Relaxed structures from a DFT study of these cases:
- an O vacancy with added H and F near the interface of amorphous SiO2 on amorphous InGaZnO4 (model 2)
- an O vacancy near the interface of amorphous SiO2 on amorphous InGaZnO4 (model 2)

They can include metastable forms and reference structures, such as a clean host or a free molecule. Learned potentials proposed many of the starting structures, and made any amorphous part.

A periodic cell (FGa20HIn20O149Si35Zn20, charge +2), relaxed in r2SCAN:
246
Lattice="11 0 0 0 11 0 0 0 26.7144" pbc="T T T"
In 10.978 9.115 0.033
In 8.338 5.767 0.06
O 1.301 6.975 0.059
O 3.547 9.115 0.145
Zn 8.988 1.175 0.236
O 7.004 1.447 0.238
Zn 10.722 3.464 0.541
O 7.249 3.95 0.57
O 6.693 6.912 0.743
O 6.815 9.483 0.879
O 9.742 10.586 0.982
Zn 5.912 0.152 1.066
Ga 2.535 10.557 1.099
Zn 2.769 7.662 1.218
O 9.828 7.849 1.278
Zn 2.37 2.586 1.646
Zn 10.996 6.328 1.641
O 3.935 6.287 1.732
O 4.198 0.087 1.807
O 1.475 9.157 1.798
O 9.594 2.481 1.87
O 1.005 4.171 1.903
O 1.602 0.888 2.142
O 9.135 5.43 2.131
In 8.521 9.227 2.209
Zn 10.557 0.734 2.427
In 7.926 3.529 2.626
In 5.753 6.646 2.595
O 3.428 3.33 3.007
O 1.249 6.749 3.093
In 2.805 5.293 3.205
O 6.638 2.092 3.414
O 7.508 7.694 3.439
Ga 4.495 10.26 3.462
O 8.897 10.848 3.479
In 0.055 3.558 3.649
Ga 1.54 8.524 3.598
O 6.832 5.125 3.656
O 3.449 8.753 3.73
O 6.313 10.269 3.657
Ga 8.599 6.107 3.88
Zn 4.812 2.425 3.976
Zn 1.953 0.904 4.226
O 0.179 1.629 4.276
Ga 7.352 0.707 4.446
O 4.47 6.257 4.399
O 3.857 0.639 4.497
O 9.305 4.254 4.465
O 0.854 9.978 4.622
Zn 6.782 8.794 4.975
Zn 10.078 0.04 5.053
O 1.537 4.593 5.06
O 9.659 7.044 5.213
Ga 5.782 5.126 5.322
Ga 3.735 7.692 5.442
O 4.583 3.664 5.551
O 1.775 7.712 5.577
O 8.705 1.286 5.669
O 5.042 9.006 5.916
O 8.293 9.585 5.972
Ga 2.819 3.626 6.13
In 0.332 6.059 6.131
O 6.693 6.674 6.148
O 6.243 0.922 6.19
O 2.43 1.796 6.274
O 7.091 4.137 6.344
In 9.134 3.176 6.431
Ga 1.277 9.402 6.356
In 4.351 0.097 6.521
Ga 8.982 8.11 6.685
O 3.982 6.673 7.011
O 0.105 10.974 6.972
O 9.602 5.147 7.236
Zn 7.858 0.27 7.333
Zn 6.254 2.626 7.295
Ga 7.748 5.628 7.34
F 10.848 8.449 7.326
O 2.738 9.897 7.268
O 10.998 3.023 7.437
Ga 1.052 1.569 7.481
Zn 5.62 7.7 7.467
H 10.53 10.69 7.701
O 2.775 4.154 7.877
O 8.095 2.264 8.123
O 1.046 6.181 8.186
O 8.368 7.308 8.182
Ga 2.987 5.993 8.376
O 4.509 0.585 8.576
Zn 0.017 4.489 8.784
O 8.312 10.181 8.817
Zn 3.406 2.59 8.903
O 5.417 3.065 8.962
O 5.45 8.663 9.032
O 1.788 1.424 9.132
O 7.165 5.271 9.073
In 3.631 9.701 9.201
Ga 0.741 7.764 9.433
O 2.625 7.73 9.546
Ga 8.626 2.638 9.833
O 4.153 5.723 9.821
Ga 8.719 6.164 9.806
Ga 5.648 4.627 9.935
O 10.041 1.471 10.042
O 0.507 9.566 9.953
Zn 9.764 10.524 10.045
O 9.468 4.359 10.185
In 7.122 9.028 10.19
O 10.344 7.015 10.274
In 5.316 1.338 10.447
Ga 0.726 1.98 10.525
O 1.048 3.818 10.781
O 3.762 2.689 10.851
O 7.374 2.107 11.104
O 7.866 7.163 11.111
O 3.483 10.585 11.06
Ga 3.719 7.044 11.177
O 6.08 10.585 11.287
O 8.749 9.736 11.569
Ga 2.735 3.905 11.672
O 5.944 4.728 11.741
In 1.553 10.108 11.724
Zn 10.553 4.651 11.947
O 5.266 7.842 11.917
O 0.917 1.095 12.098
O 2.655 8.244 12.234
O 2.982 5.663 12.257
In 9.633 7.935 12.294
In 7.552 0.318 12.529
Zn 6.976 3.381 12.672
In 6.689 6.419 12.748
In 4.373 9.619 12.78
O 10.772 6.292 12.859
Zn 1.464 7.018 13.199
O 0.296 9.072 13.268
O 2.581 3.39 13.426
O 6.153 1.868 13.474
O 8.123 4.742 13.498
O 10.359 3.455 13.61
O 8.989 0.735 13.836
O 8.144 7.572 13.824
O 2.454 10.461 13.782
In 0.947 2.079 13.915
O 5.671 10.499 14.13
In 3.475 5.04 14.286
O 5.293 6.184 14.401
Si 1.137 9.839 14.467
Si 9.192 4.105 14.574
Si 5.617 1.007 14.752
O 0.176 0.064 14.977
O 2.172 6.474 15.079
Si 9.528 10.986 15.132
O 4.147 1.49 15.239
O 8.961 9.496 15.301
O 8.306 3.038 15.417
Si 8.156 8.108 15.357
O 4.022 8.222 15.559
O 1.648 2.459 15.749
O 9.868 5.026 15.744
Si 5.296 7.218 15.687
O 1.423 8.885 15.726
O 6.589 8.146 15.787
O 6.61 1.162 16.033
Si 2.525 7.752 16.039
Si 3.173 2.388 16.152
O 3.898 3.955 16.154
O 9.201 0.791 16.482
Si 8 1.867 16.485
O 8.863 7.239 16.496
O 5.07 6.218 16.942
Si 9.41 5.843 17.076
Si 4.658 4.735 17.427
O 2.571 7.528 17.62
O 3.182 1.944 17.689
O 5.937 3.898 17.854
O 8.258 5.071 17.908
O 7.992 2.426 17.997
O 10.573 6.19 18.146
O 0.749 0.787 18.409
Si 7.418 3.836 18.512
O 3.639 4.813 18.651
Si 2.019 1.775 18.794
Si 2.597 7.917 19.193
O 1.39 3.186 19.267
O 9.859 9.788 19.257
O 3.005 9.454 19.464
Si 10.856 0.058 19.563
Si 10.864 6.557 19.705
O 1.152 7.523 19.776
O 2.882 1.089 19.985
O 3.675 7.035 19.996
O 7.376 3.858 20.123
Si 3.795 5.441 20.146
O 9.931 1.142 20.366
O 9.701 7.435 20.436
O 0.107 5.154 20.501
Si 2.556 10.605 20.522
Si 9.294 8.993 20.598
O 0.958 10.499 20.628
Si 1.245 4.006 20.653
O 5.238 5.19 20.755
O 2.637 4.755 21.03
O 7.702 9.04 20.966
Si 6.501 4.423 21.362
Si 9.387 0.59 21.797
O 0.967 2.905 21.812
O 9.815 9.979 21.845
O 7.764 0.533 21.91
O 3.192 10.498 21.978
O 7.348 5.467 22.232
Si 7.241 10.002 22.216
O 5.933 3.216 22.279
O 5.65 9.848 22.317
O 10.02 1.521 22.959
Si 4.406 10.595 23.004
Si 0.438 2.276 23.183
O 4.911 1.07 23.423
O 9.609 4.97 23.427
O 8.823 7.381 23.371
Si 8.245 5.865 23.503
Si 5.358 2.595 23.627
O 7.83 9.713 23.718
O 1.367 1.216 24.023
O 3.998 3.333 24.197
O 0.45 3.466 24.283
O 3.862 9.887 24.35
O 0.929 6.003 24.367
Si 8.868 8.651 24.367
Si 10.761 4.89 24.519
O 6.488 2.783 24.8
O 10.31 9.163 24.823
O 7.518 5.615 24.902
O 3.159 7.346 24.93
O 5.569 8.303 25.447
Si 3.995 8.67 25.37
Si 2.055 6.302 25.483
Si 1.192 1.251 25.636
Si 3.495 3.471 25.715
O 8.168 8.152 25.789
O 2.781 4.897 25.948
O 10.211 4.933 26.087
O 10.772 1.799 26.212
O 2.388 2.32 26.254
O 1.504 10.79 26.263
Si 6.38 2.887 26.411
Si 6.737 8.252 26.526
O 4.769 3.136 26.71

A periodic cell (FGa20HIn20O149Si35Zn20, charge +2), relaxed in r2SCAN:
246
Lattice="11 0 0 0 11 0 0 0 26.7144" pbc="T T T"
In 8.367 5.726 0.007
O 3.55 9.024 0.108
Zn 9.05 1.116 0.221
O 7.006 1.4 0.2
Zn 10.784 3.482 0.511
O 7.247 3.892 0.51
O 6.668 6.838 0.699
Zn 5.888 0.092 0.946
O 6.789 9.414 0.87
O 9.757 10.503 0.979
Zn 2.696 7.539 1.123
Ga 2.567 10.462 1.079
O 9.735 7.791 1.231
Zn 2.442 2.455 1.662
O 3.882 6.207 1.689
O 9.638 2.404 1.837
O 1.486 9.067 1.771
O 4.246 10.954 1.815
O 1.093 4.014 1.929
O 9.061 5.294 2.01
O 1.657 0.776 2.158
Zn 10.699 6.525 2.234
In 8.476 9.176 2.219
Zn 10.589 0.586 2.447
In 7.895 3.398 2.52
In 5.666 6.621 2.546
O 3.559 3.24 2.964
In 2.797 5.144 3.129
O 1.363 6.724 3.166
O 6.664 1.985 3.41
O 7.376 7.619 3.378
Ga 4.581 10.199 3.497
O 8.945 10.744 3.513
In 10.995 3.35 3.551
O 6.736 5.028 3.59
Ga 1.638 8.538 3.564
Ga 8.422 5.986 3.689
O 3.517 8.691 3.769
O 6.382 10.153 3.786
Zn 4.86 2.342 4.018
Zn 1.952 0.779 4.264
O 0.154 1.472 4.27
O 9.222 4.067 4.33
O 9.891 6.892 4.263
Ga 7.405 0.612 4.425
O 4.414 6.188 4.421
O 3.892 0.578 4.511
O 0.977 9.909 4.607
O 1.54 4.478 4.958
Zn 6.944 8.623 5.102
Zn 10.058 10.857 5.178
Ga 5.764 5.117 5.301
In 0.261 6.121 5.536
Ga 3.739 7.661 5.467
O 4.621 3.595 5.617
O 8.676 1.21 5.685
O 1.735 7.667 5.734
O 5.077 8.966 5.95
O 8.533 9.394 5.985
Ga 2.79 3.543 6.082
O 6.664 6.704 6.136
O 6.224 0.96 6.274
O 2.376 1.74 6.282
In 9.052 3.169 6.273
O 7.138 4.22 6.344
Ga 1.247 9.425 6.434
In 4.374 0.05 6.534
O 9.734 5.329 6.929
O 0.063 10.799 6.949
O 3.972 6.692 7.075
Zn 6.15 2.739 7.245
O 10.865 2.915 7.302
Ga 7.846 5.778 7.261
O 2.79 9.85 7.285
Zn 7.865 0.487 7.391
Ga 0.894 1.396 7.401
Zn 5.595 7.739 7.503
Ga 9.007 8.863 7.617
F 10.98 8.275 7.72
O 2.763 4.144 7.812
O 8.061 2.357 8.121
O 8.38 7.319 8.294
Zn 10.807 4.463 8.422
Ga 3.049 5.903 8.404
O 4.436 0.669 8.603
O 8.394 10.167 8.766
Zn 3.331 2.544 8.851
O 5.382 3.144 8.962
O 7.241 5.271 9.019
O 1.144 5.872 8.969
O 5.488 8.789 9.032
O 1.65 1.502 9.081
In 3.611 9.774 9.231
Ga 0.75 7.925 9.609
O 2.62 7.851 9.61
Ga 8.599 2.758 9.82
H 1.22 5.386 9.828
O 4.22 5.821 9.834
Ga 5.708 4.698 9.906
Ga 8.72 6.222 9.862
O 9.535 4.447 10.101
O 0.502 9.707 10.127
Zn 9.776 10.636 10.116
O 9.969 1.572 10.159
O 10.256 7.253 10.349
In 5.299 1.427 10.431
Ga 0.698 2.076 10.528
In 6.94 8.963 10.463
O 3.688 2.684 10.824
O 1.086 3.88 10.925
O 7.348 2.211 11.097
O 3.5 10.643 11.11
Ga 3.723 7.122 11.198
O 7.844 7.137 11.205
O 6.071 10.706 11.33
O 8.671 9.782 11.568
Ga 2.796 3.925 11.738
O 5.934 4.783 11.733
In 1.584 10.232 11.82
O 5.323 7.947 11.889
Zn 10.598 4.708 11.976
O 0.922 1.205 12.121
O 3.023 5.714 12.268
In 9.627 8.011 12.348
O 2.709 8.307 12.32
In 7.57 0.443 12.528
Zn 6.938 3.438 12.685
In 6.687 6.429 12.826
In 4.368 9.699 12.839
O 10.792 6.359 12.866
Zn 1.461 7.115 13.248
O 0.311 9.115 13.339
O 6.162 1.915 13.506
O 2.644 3.438 13.492
O 8.093 4.791 13.521
O 10.342 3.524 13.624
O 9.022 0.786 13.835
O 2.447 10.537 13.85
In 0.945 2.167 13.934
O 8.14 7.623 13.872
O 5.663 10.546 14.184
In 3.461 5.123 14.332
O 5.274 6.277 14.434
Si 1.136 9.902 14.54
Si 9.171 4.157 14.593
Si 5.609 1.06 14.787
O 0.172 0.126 15.024
O 2.16 6.556 15.108
Si 9.527 0.047 15.152
O 4.138 1.552 15.249
O 8.949 9.562 15.316
O 8.289 3.079 15.418
Si 8.161 8.168 15.403
O 4.021 8.284 15.639
Si 5.295 7.282 15.749
O 1.629 2.524 15.772
O 9.839 5.083 15.755
O 6.598 8.193 15.848
O 1.433 8.961 15.805
O 6.597 1.219 16.068
Si 2.52 7.809 16.1
Si 3.159 2.44 16.168
O 3.883 4.007 16.18
O 9.186 0.847 16.498
Si 7.989 1.924 16.506
O 8.901 7.315 16.532
O 5.072 6.252 16.975
Si 9.397 5.892 17.098
Si 4.641 4.773 17.461
O 3.167 1.955 17.691
O 2.551 7.521 17.666
O 5.913 3.923 17.88
O 8.205 5.143 17.894
O 8.003 2.495 18.006
O 10.569 6.173 18.169
O 0.732 0.783 18.405
Si 7.403 3.893 18.523
O 3.607 4.849 18.667
Si 2.001 1.773 18.794
Si 2.568 7.916 19.241
O 9.853 9.765 19.241
O 1.376 3.189 19.255
O 2.977 9.456 19.478
Si 10.831 0.05 19.554
Si 10.846 6.539 19.734
O 1.121 7.521 19.813
O 2.866 1.086 19.982
O 7.383 3.901 20.127
O 3.639 7.04 20.055
Si 3.766 5.444 20.177
O 9.888 1.122 20.347
O 9.665 7.413 20.432
O 0.096 5.134 20.52
Si 2.527 10.609 20.533
Si 9.268 8.977 20.582
O 0.93 10.51 20.63
Si 1.231 3.979 20.66
O 5.223 5.195 20.746
O 7.673 9.033 20.929
O 2.621 4.728 21.05
Si 6.489 4.443 21.363
Si 9.362 0.567 21.787
O 0.961 2.839 21.779
O 9.788 9.955 21.828
O 7.74 0.514 21.903
O 3.147 10.485 21.991
O 7.327 5.5 22.217
Si 7.207 9.982 22.189
O 5.923 3.222 22.255
O 5.614 9.845 22.269
O 10.017 1.48 22.947
Si 4.385 10.588 22.989
Si 0.444 2.22 23.165
O 4.88 1.072 23.37
O 9.602 4.928 23.367
O 8.857 7.359 23.359
Si 8.259 5.85 23.476
Si 5.334 2.591 23.594
O 7.783 9.665 23.686
O 1.372 1.167 24.01
O 3.983 3.338 24.168
O 0.465 3.429 24.234
O 0.93 5.963 24.249
Si 8.848 8.637 24.347
O 3.885 9.889 24.353
Si 10.766 4.85 24.454
O 6.475 2.737 24.756
O 3.196 7.311 24.796
O 10.269 9.197 24.805
O 7.525 5.585 24.866
Si 4.005 8.622 25.321
Si 2.044 6.316 25.362
O 5.579 8.265 25.404
Si 1.21 1.209 25.628
Si 3.473 3.475 25.687
O 8.158 8.118 25.764
O 2.747 4.906 25.896
O 10.223 4.881 26.011
O 10.796 1.776 26.194
O 2.396 2.298 26.231
O 1.527 10.751 26.26
Si 6.368 2.839 26.365
Si 6.727 8.186 26.504
O 1.284 7.078 26.585
O 4.761 3.12 26.665
In 10.982 9 26.707

A periodic cell (FGa20HIn20O149Si35Zn20, charge +2), relaxed in r2SCAN:
246
Lattice="11 0 0 0 11 0 0 0 26.7144" pbc="T T T"
In 8.412 5.78 0.04
In 0.004 9.04 0.013
Zn 9.042 1.18 0.208
O 7.011 1.465 0.204
O 3.548 9.046 0.159
Zn 10.783 3.541 0.548
O 7.263 3.958 0.536
O 6.721 6.893 0.707
Zn 5.899 0.146 0.938
O 6.802 9.469 0.878
O 9.763 10.562 0.952
Ga 2.569 10.516 1.083
Zn 2.67 7.556 1.205
O 9.765 7.837 1.281
Zn 2.426 2.552 1.659
O 3.954 6.229 1.68
O 4.241 0.062 1.792
O 9.633 2.462 1.83
O 1.45 9.189 1.805
O 1.086 4.093 1.962
O 9.106 5.342 2.066
O 1.658 0.862 2.151
In 8.5 9.242 2.21
Zn 10.735 6.564 2.298
Zn 10.621 0.716 2.363
In 5.737 6.642 2.536
In 7.914 3.451 2.555
O 1.495 6.84 2.957
O 3.487 3.278 3.05
In 2.831 5.226 3.15
O 6.642 2.046 3.408
O 7.468 7.646 3.398
Ga 4.567 10.285 3.459
O 8.926 10.864 3.453
In 0.024 3.535 3.642
O 6.777 5.083 3.619
Ga 1.62 8.604 3.595
Ga 8.516 6.017 3.784
O 3.51 8.794 3.757
O 6.364 10.214 3.754
Zn 4.858 2.411 4.037
Zn 1.986 0.917 4.21
O 0.203 1.617 4.273
Ga 7.4 0.673 4.408
O 9.188 4.091 4.386
O 4.448 6.262 4.404
O 10.075 6.775 4.404
O 3.889 0.636 4.524
O 0.902 10.023 4.631
Zn 10.098 0.049 5.023
O 1.54 4.625 5.044
Zn 6.865 8.667 5.033
Ga 5.773 5.174 5.295
Ga 3.747 7.716 5.433
O 8.707 1.319 5.646
O 4.618 3.671 5.635
O 1.777 7.77 5.577
O 8.409 9.474 5.884
In 0.292 6.196 5.992
O 5.054 9.022 5.972
Ga 2.805 3.671 6.11
O 6.659 6.757 6.134
O 6.222 1.007 6.245
O 2.407 1.85 6.281
In 9.064 3.272 6.367
O 7.093 4.259 6.363
Ga 1.247 9.451 6.373
In 4.375 0.074 6.531
O 0.085 0.019 6.964
O 3.963 6.724 7.042
O 9.589 5.35 7.11
Zn 6.123 2.781 7.223
Zn 7.865 0.568 7.303
Ga 7.759 5.806 7.309
O 2.716 9.918 7.296
Ga 0.989 1.636 7.433
O 10.887 3.072 7.433
F 10.822 8.445 7.361
Zn 5.575 7.755 7.497
Ga 8.838 8.841 7.48
H 10.379 10.831 7.632
O 2.74 4.175 7.881
O 8.048 2.395 8.124
O 1.038 6.237 8.181
Ga 2.967 5.998 8.374
O 8.22 7.426 8.377
O 8.839 10.372 8.461
O 4.447 0.622 8.601
Zn 10.97 4.59 8.666
Zn 3.355 2.586 8.883
O 5.379 3.108 8.964
O 7.181 5.286 9.048
O 5.48 8.791 9.04
O 1.699 1.47 9.105
In 3.578 9.739 9.212
Ga 0.728 7.764 9.43
O 2.613 7.757 9.619
Ga 8.616 2.703 9.825
O 4.169 5.778 9.821
Ga 5.653 4.666 9.918
Ga 8.69 6.162 9.851
O 0.493 9.554 10.012
Zn 9.789 10.553 10.141
O 9.974 1.503 10.16
O 9.492 4.394 10.159
O 10.297 7.066 10.283
In 5.303 1.375 10.417
Ga 0.695 2.009 10.536
In 6.803 8.792 10.591
O 3.712 2.655 10.846
O 1.049 3.825 10.845
O 7.348 2.129 11.087
O 3.46 10.554 11.103
O 7.858 7.038 11.248
Ga 3.685 7.055 11.199
O 6.031 10.639 11.343
O 8.622 9.68 11.479
Ga 2.742 3.894 11.691
O 5.918 4.719 11.742
In 1.537 10.109 11.75
O 5.294 7.865 11.926
Zn 10.584 4.649 11.954
O 0.905 1.097 12.103
O 2.994 5.657 12.279
In 9.626 7.925 12.309
O 2.681 8.236 12.338
In 7.549 0.371 12.508
Zn 6.94 3.365 12.667
In 6.696 6.324 12.868
O 10.775 6.292 12.87
In 4.299 9.65 12.877
Zn 1.465 6.994 13.24
O 0.252 9.097 13.267
O 2.591 3.376 13.443
O 6.164 1.851 13.505
O 8.094 4.712 13.531
O 10.346 3.451 13.622
O 8.997 0.691 13.819
O 2.41 10.479 13.822
In 0.945 2.075 13.921
O 8.136 7.577 13.857
O 5.635 10.488 14.188
In 3.448 5.02 14.325
O 5.257 6.189 14.433
Si 1.093 9.836 14.489
Si 9.185 4.088 14.6
Si 5.604 1.003 14.786
O 0.151 0.061 15.015
O 2.152 6.453 15.116
O 4.133 1.501 15.245
Si 9.505 10.98 15.152
O 8.939 9.495 15.335
O 8.301 3.019 15.436
Si 8.137 8.108 15.393
O 3.989 8.223 15.576
Si 5.266 7.226 15.724
O 1.379 8.852 15.722
O 1.635 2.467 15.756
O 9.853 5.029 15.753
O 6.565 8.143 15.809
O 6.589 1.164 16.068
Si 2.494 7.742 16.067
Si 3.157 2.382 16.174
O 3.886 3.949 16.182
O 9.175 0.788 16.495
Si 7.98 1.866 16.519
O 8.845 7.234 16.523
O 5.045 6.22 16.967
Si 9.402 5.839 17.096
Si 4.642 4.732 17.458
O 2.546 7.538 17.645
O 3.168 1.915 17.7
O 5.927 3.901 17.871
O 8.245 5.064 17.912
O 7.979 2.426 18.024
O 10.567 6.183 18.157
O 0.74 0.772 18.423
Si 7.407 3.839 18.538
O 3.617 4.813 18.669
Si 2.007 1.76 18.815
Si 2.571 7.922 19.224
O 1.391 3.185 19.258
O 9.85 9.773 19.264
O 2.989 9.456 19.488
Si 10.842 0.044 19.579
Si 10.846 6.55 19.724
O 1.123 7.53 19.795
O 2.871 1.082 20.008
O 3.646 7.033 20.017
O 7.378 3.876 20.141
Si 3.78 5.441 20.168
O 9.915 1.132 20.368
O 9.67 7.422 20.437
O 0.105 5.143 20.504
Si 9.27 8.985 20.608
O 0.943 10.495 20.647
Si 2.541 10.601 20.557
Si 1.241 3.989 20.657
O 5.242 5.214 20.736
O 2.631 4.737 21.047
O 7.677 9.049 20.967
Si 6.496 4.453 21.373
Si 9.38 0.585 21.807
O 0.964 2.86 21.783
O 9.8 9.97 21.847
O 7.757 0.541 21.91
O 3.165 10.481 22.014
O 7.34 5.501 22.232
Si 7.221 10.014 22.22
O 5.908 3.245 22.267
O 5.63 9.881 22.321
O 10.032 1.503 22.965
Si 4.39 10.62 23.029
Si 0.453 2.259 23.178
O 4.868 1.115 23.397
O 9.623 4.984 23.378
O 8.839 7.405 23.356
Si 8.267 5.885 23.491
Si 5.327 2.633 23.618
O 7.816 9.721 23.715
O 1.392 1.22 24.025
O 3.984 3.392 24.187
O 0.474 3.477 24.234
O 0.949 6.014 24.262
Si 8.876 8.675 24.357
O 3.893 9.942 24.405
Si 10.785 4.901 24.466
O 6.473 2.799 24.772
O 3.215 7.363 24.809
O 10.31 9.202 24.81
O 7.555 5.629 24.894
Si 2.056 6.381 25.379
O 5.589 8.316 25.431
Si 4.01 8.666 25.368
Si 1.227 1.27 25.643
Si 3.483 3.544 25.708
O 8.187 8.171 25.779
O 2.753 4.969 25.919
O 10.248 4.932 26.025
O 10.814 1.837 26.211
O 2.407 2.366 26.251
O 1.549 10.812 26.262
Si 6.379 2.912 26.384
Si 6.753 8.24 26.512
O 1.298 7.153 26.591
O 4.771 3.198 26.689

A periodic cell (FGa20HIn20O149Si35Zn20), relaxed in r2SCAN:
246
Lattice="11 0 0 0 11 0 0 0 26.7144" pbc="T T T"
In 10.989 9.067 0.035
In 8.384 5.787 0.053
O 3.525 9.075 0.142
Zn 9.017 1.187 0.221
O 6.985 1.465 0.173
O 7.224 3.969 0.52
Zn 10.73 3.539 0.576
O 6.704 6.926 0.708
O 6.824 9.506 0.88
O 9.745 10.581 0.988
Zn 5.929 0.188 1.058
Ga 2.546 10.552 1.077
Zn 2.658 7.591 1.224
O 9.734 7.841 1.256
O 3.948 6.251 1.643
Zn 2.369 2.583 1.704
O 4.214 0.094 1.776
O 9.551 2.442 1.771
O 1.424 9.214 1.774
O 1.03 4.126 1.965
O 9.07 5.335 2.039
O 1.629 0.887 2.12
In 8.507 9.259 2.25
Zn 10.727 6.583 2.282
Zn 10.59 0.758 2.41
In 5.707 6.678 2.546
In 7.881 3.448 2.561
O 1.501 6.884 2.938
O 3.527 3.345 2.971
In 2.84 5.271 3.156
O 6.614 2.018 3.362
O 7.459 7.668 3.405
Ga 4.535 10.317 3.45
O 6.731 5.095 3.607
Ga 1.62 8.665 3.594
O 8.949 10.813 3.573
In 0.016 3.677 3.715
O 3.522 8.795 3.659
O 6.348 10.255 3.668
Ga 8.472 5.997 3.771
Zn 4.84 2.446 4.033
Zn 1.942 0.935 4.247
O 0.177 1.719 4.187
O 10.076 6.741 4.271
O 9.117 4.099 4.373
O 4.431 6.308 4.376
O 3.865 0.684 4.493
Ga 7.363 0.683 4.464
O 0.968 10.116 4.568
O 1.521 4.686 5.032
Zn 6.819 8.714 4.998
Zn 10.145 0.22 5.096
Ga 5.731 5.2 5.316
Ga 3.704 7.766 5.411
O 1.753 7.901 5.539
O 4.544 3.721 5.586
O 8.66 1.392 5.653
In 0.251 6.366 5.945
O 5.016 9.052 5.884
Ga 2.743 3.672 6.116
O 6.691 6.776 6.069
O 6.174 1.079 6.176
O 7.933 9.72 6.191
O 2.303 1.875 6.261
In 9.02 3.287 6.418
O 7.044 4.271 6.393
Ga 1.195 9.603 6.422
In 4.377 0.112 6.497
H 10.091 8.189 6.56
O 0.012 0.019 6.852
O 9.565 5.348 7.002
O 4.035 6.721 6.971
O 2.795 9.948 7.219
Zn 7.86 0.422 7.32
Zn 6.155 2.753 7.258
Ga 7.766 5.859 7.303
Ga 0.858 1.549 7.428
Zn 5.626 7.824 7.409
O 10.839 3.077 7.522
Ga 8.891 8.804 7.45
O 2.761 4.14 7.899
O 1.199 6.295 7.892
O 8.017 2.251 8.161
F 0.515 8.91 8.164
Ga 3.034 5.982 8.287
O 8.168 7.402 8.413
Zn 0.051 4.736 8.5
O 4.447 0.625 8.588
O 8.419 10.056 8.797
Zn 3.308 2.507 8.866
O 5.364 3.085 8.972
O 7.188 5.21 9.001
O 5.413 8.74 9.008
O 1.655 1.379 9.083
In 3.557 9.712 9.149
Ga 0.704 7.57 9.456
O 2.572 7.724 9.689
O 4.197 5.779 9.761
O 10.512 6.199 9.779
Ga 8.581 2.534 9.879
Ga 5.655 4.653 9.885
Ga 8.668 5.929 9.906
O 9.973 1.343 10.128
Zn 9.731 10.433 10.172
In 7.009 8.864 10.293
In 5.307 1.361 10.384
Ga 0.672 1.913 10.533
O 9.116 4.164 10.581
O 0.034 8.952 10.699
O 3.678 2.598 10.841
O 1.005 3.705 10.917
O 3.311 10.5 11.031
O 7.289 1.974 11.126
Ga 3.731 7.037 11.162
O 8.06 7.093 11.197
O 5.936 10.566 11.299
O 8.53 9.725 11.643
Ga 2.712 3.846 11.682
O 5.988 4.738 11.698
O 5.386 7.824 11.81
Zn 10.517 4.623 11.915
In 1.504 9.979 11.86
O 0.855 0.997 12.12
O 3.02 5.62 12.222
In 9.681 8.057 12.354
O 2.797 8.207 12.409
In 7.422 0.294 12.59
Zn 7.029 3.368 12.585
O 10.832 6.358 12.639
In 4.406 9.644 12.7
In 6.767 6.379 12.767
Zn 1.458 7.045 13.256
O 2.62 3.379 13.465
O 0.349 8.97 13.521
O 6.164 1.943 13.553
O 8.077 4.705 13.593
O 10.357 3.452 13.664
O 8.929 0.658 13.88
In 0.957 2.07 13.885
O 8.211 7.537 13.881
O 2.443 10.494 13.858
O 5.667 10.541 14.113
In 3.483 5.078 14.256
O 5.294 6.237 14.379
Si 9.183 4.07 14.623
Si 1.177 9.87 14.621
Si 5.605 1.041 14.778
O 0.16 0.081 15.047
O 2.185 6.518 15.116
Si 9.515 10.96 15.178
O 4.129 1.493 15.261
Si 8.184 8.082 15.404
O 9.019 9.448 15.382
O 8.338 3.003 15.503
O 4.057 8.234 15.645
O 1.626 2.466 15.743
Si 5.325 7.228 15.695
O 9.863 5.029 15.768
O 6.609 8.169 15.789
O 1.514 8.973 15.914
O 6.579 1.148 16.081
Si 3.152 2.416 16.141
O 3.897 3.976 16.149
Si 2.563 7.767 16.109
O 9.161 0.733 16.543
Si 7.979 1.825 16.539
O 8.821 7.206 16.581
O 5.15 6.194 16.931
Si 9.404 5.81 17.115
Si 4.673 4.734 17.425
O 3.171 1.972 17.682
O 2.618 7.458 17.678
O 5.926 3.872 17.887
O 8.27 5.009 17.941
O 7.957 2.369 18.056
O 10.574 6.161 18.176
O 0.744 0.786 18.393
Si 7.406 3.795 18.549
O 3.643 4.856 18.638
Si 2.009 1.779 18.78
O 1.383 3.195 19.245
Si 2.595 7.911 19.231
O 9.855 9.778 19.245
Si 10.85 0.051 19.546
O 3.012 9.451 19.467
Si 10.865 6.557 19.729
O 1.129 7.554 19.782
O 2.876 1.087 19.966
O 3.64 7.034 20.078
O 7.386 3.838 20.157
Si 3.807 5.44 20.151
O 9.929 1.141 20.339
O 9.687 7.432 20.438
O 0.148 5.164 20.527
Si 2.553 10.607 20.52
Si 9.283 8.996 20.596
O 0.956 10.494 20.605
Si 1.264 3.988 20.653
O 5.276 5.223 20.701
O 2.676 4.7 21.027
O 7.69 9.058 20.953
Si 6.504 4.447 21.372
Si 9.387 0.601 21.779
O 0.98 2.855 21.768
O 9.814 9.989 21.826
O 7.763 0.552 21.87
O 3.176 10.496 21.977
O 7.347 5.496 22.228
Si 7.229 10.029 22.203
O 5.875 3.258 22.261
O 5.637 9.895 22.298
O 10.024 1.53 22.933
Si 4.389 10.623 23.011
Si 0.451 2.273 23.169
O 8.82 7.427 23.343
O 4.863 1.118 23.378
O 9.628 5.013 23.37
Si 8.267 5.901 23.492
Si 5.303 2.642 23.617
O 7.829 9.75 23.693
O 1.374 1.227 24.012
O 3.952 3.387 24.176
O 0.474 3.5 24.206
O 0.947 6.03 24.264
Si 8.868 8.69 24.359
O 3.877 9.93 24.365
Si 10.782 4.918 24.472
O 6.454 2.816 24.757
O 3.221 7.367 24.809
O 10.302 9.211 24.813
O 7.552 5.644 24.888
Si 2.054 6.395 25.389
O 5.586 8.357 25.437
Si 4.002 8.682 25.37
Si 1.199 1.284 25.638
Si 3.456 3.542 25.706
O 8.164 8.191 25.762
O 2.745 4.976 25.907
O 10.229 4.933 26.017
O 10.779 1.851 26.172
O 2.372 2.38 26.232
O 1.528 10.824 26.239
Si 6.356 2.912 26.376
Si 6.747 8.278 26.526
O 1.293 7.167 26.588
O 4.748 3.188 26.665
